Relaxed structures: Al3Sc(111) on TiC(110) (rock salt structure)

The metal film is strained to fit the substrate, and the learned potential PET-MAD placed it. DFT then relaxed the substrate's upper half and the film's two nearest planes, with the rest of the film rigid.

The substrate's slab alone (60 C and 60 Ti atoms), relaxed in r2SCAN+rVV10:
120
Lattice="3.0553 4.3209 0 -21.3872 12.9626 0 0 0 28.344" pbc="T T F"
C -3.056 2.162 5.5
C -0.001 2.162 5.5
C -9.167 6.483 5.5
C -6.112 6.483 5.5
C -3.056 6.483 5.5
C -15.278 10.804 5.5
C -12.222 10.804 5.5
C -9.167 10.804 5.5
C -18.333 15.125 5.5
C -15.278 15.125 5.5
Ti 0.001 0 5.62
Ti -6.11 4.321 5.62
Ti -3.055 4.321 5.62
Ti 0.001 4.321 5.62
Ti -12.22 8.641 5.62
Ti -9.165 8.641 5.62
Ti -6.11 8.641 5.62
Ti -18.331 12.962 5.62
Ti -15.276 12.962 5.62
Ti -12.22 12.962 5.62
Ti -1.528 2.16 6.975
Ti 1.527 2.16 6.975
C -4.583 4.321 6.951
C -1.527 4.321 6.951
C 1.528 4.321 6.951
Ti -10.694 6.481 6.975
Ti -7.638 6.481 6.975
Ti -4.583 6.481 6.975
Ti -1.528 6.481 6.975
C -13.749 8.642 6.951
C -10.693 8.642 6.951
C -7.638 8.642 6.951
C -4.583 8.642 6.951
Ti -16.805 10.802 6.975
Ti -13.749 10.802 6.975
Ti -10.694 10.802 6.975
C -19.859 12.963 6.951
C -16.804 12.963 6.951
C -13.749 12.963 6.951
Ti -16.804 15.123 6.975
Ti 0 0 8.559
C -3.055 2.16 8.559
C 0 2.16 8.559
Ti -6.111 4.321 8.559
Ti -3.055 4.321 8.559
Ti 0 4.321 8.559
C -9.166 6.481 8.559
C -6.111 6.481 8.559
C -3.055 6.481 8.559
Ti -12.221 8.642 8.559
Ti -9.166 8.642 8.559
Ti -6.111 8.642 8.559
C -15.277 10.802 8.559
C -12.221 10.802 8.559
C -9.166 10.802 8.559
Ti -18.332 12.963 8.559
Ti -15.276 12.963 8.559
Ti -12.221 12.963 8.559
C -18.332 15.123 8.559
C -15.277 15.123 8.559
Ti -1.527 2.16 10.003
Ti 1.528 2.16 10.003
C -4.583 4.321 10.026
C -1.527 4.321 10.026
C 1.528 4.321 10.026
Ti -10.693 6.481 10.003
Ti -7.638 6.481 10.003
Ti -4.583 6.481 10.003
Ti -1.528 6.481 10.003
C -13.749 8.642 10.026
C -10.693 8.642 10.026
C -7.638 8.642 10.026
C -4.583 8.642 10.026
Ti -16.804 10.802 10.003
Ti -13.749 10.802 10.003
Ti -10.693 10.802 10.003
C -19.859 12.963 10.026
C -16.804 12.963 10.026
C -13.749 12.963 10.026
Ti -16.804 15.123 10.003
Ti 0 0 11.626
C -3.055 2.16 11.638
C 0 2.16 11.638
Ti -6.111 4.321 11.626
Ti -3.055 4.321 11.626
Ti 0 4.321 11.626
C -9.166 6.481 11.638
C -6.111 6.481 11.638
C -3.055 6.481 11.638
Ti -12.221 8.642 11.626
Ti -9.166 8.642 11.626
Ti -6.111 8.642 11.626
C -15.276 10.802 11.638
C -12.221 10.802 11.638
C -9.166 10.802 11.638
Ti -18.332 12.963 11.626
Ti -15.277 12.963 11.626
Ti -12.221 12.963 11.626
C -18.332 15.123 11.638
C -15.277 15.123 11.638
Ti -1.527 2.16 12.958
Ti 1.528 2.161 12.958
Ti -10.694 6.481 12.958
Ti -7.638 6.481 12.958
Ti -4.583 6.481 12.958
Ti -1.528 6.481 12.958
Ti -16.804 10.802 12.958
Ti -13.749 10.802 12.958
Ti -10.693 10.802 12.958
Ti -16.804 15.123 12.958
C -4.583 4.321 13.075
C -1.528 4.321 13.075
C 1.528 4.321 13.075
C -13.749 8.642 13.075
C -10.693 8.642 13.075
C -7.638 8.642 13.075
C -4.583 8.642 13.075
C -19.859 12.963 13.075
C -16.804 12.963 13.075
C -13.749 12.963 13.075

The strained film alone (60 Al and 20 Sc atoms), relaxed in r2SCAN+rVV10:
80
Lattice="3.0553 4.3209 0 -21.3872 12.9626 0 0 0 28.344" pbc="T T F"
Al -2.615 2.684 15.163
Al -1.118 4.868 15.215
Al -6.617 5.732 15.215
Al -5.059 7.869 15.163
Al -10.559 8.733 15.163
Al -9.062 10.917 15.215
Al -14.561 11.782 15.215
Al -20.061 12.646 15.215
Al -13.003 13.918 15.163
Al -18.502 14.782 15.163
Al 0.153 2.202 15.291
Al -2.291 7.387 15.291
Al -7.791 8.252 15.291
Al -13.29 9.116 15.291
Al -15.734 14.301 15.291
Sc 1.632 4.401 15.402
Sc -3.868 5.265 15.402
Sc -9.367 6.129 15.402
Sc -11.811 11.314 15.402
Sc -17.311 12.179 15.402
Al 0.061 0.65 17.721
Al 1.591 2.785 17.711
Al -3.908 3.649 17.711
Al 0.329 5.436 17.708
Al -2.384 5.835 17.721
Al -5.17 6.3 17.708
Al -7.883 6.699 17.721
Al -10.67 7.164 17.708
Al -6.352 8.834 17.711
Al -11.852 9.698 17.711
Al -17.352 10.563 17.711
Al -10.328 11.884 17.721
Al -13.114 12.349 17.708
Al -15.827 12.748 17.721
Al -18.614 13.214 17.708
Sc -1.159 3.246 17.78
Sc -6.658 4.11 17.78
Sc -9.102 9.295 17.78
Sc -14.602 10.159 17.78
Sc -17.046 15.345 17.78
Al -1.251 1.663 20.148
Al 0.277 3.823 20.148
Al -2.473 4.255 20.148
Al -5.223 4.688 20.148
Al -7.972 5.12 20.148
Sc -0.945 6.416 20.148
Al -3.695 6.848 20.148
Sc -6.445 7.28 20.148
Al -9.195 7.712 20.148
Sc -11.944 8.144 20.148
Al -7.667 9.873 20.148
Al -10.417 10.305 20.148
Al -13.166 10.737 20.148
Al -15.916 11.169 20.148
Al -18.666 11.601 20.148
Al -11.639 12.897 20.148
Sc -14.389 13.329 20.148
Al -17.138 13.761 20.148
Sc -19.888 14.193 20.148
Al -18.36 16.354 20.148
Al 0.175 2.239 22.503
Al -2.575 2.671 22.503
Sc 1.703 4.4 22.503
Al -1.047 4.832 22.503
Sc -3.797 5.264 22.503
Al -6.547 5.696 22.503
Sc -9.296 6.128 22.503
Al -2.269 7.424 22.503
Al -5.019 7.856 22.503
Al -7.769 8.288 22.503
Al -10.519 8.72 22.503
Al -13.268 9.152 22.503
Al -8.991 10.881 22.503
Sc -11.741 11.313 22.503
Al -14.49 11.745 22.503
Sc -17.24 12.177 22.503
Al -19.99 12.609 22.503
Al -12.963 13.905 22.503
Al -15.713 14.337 22.503
Al -18.462 14.77 22.503
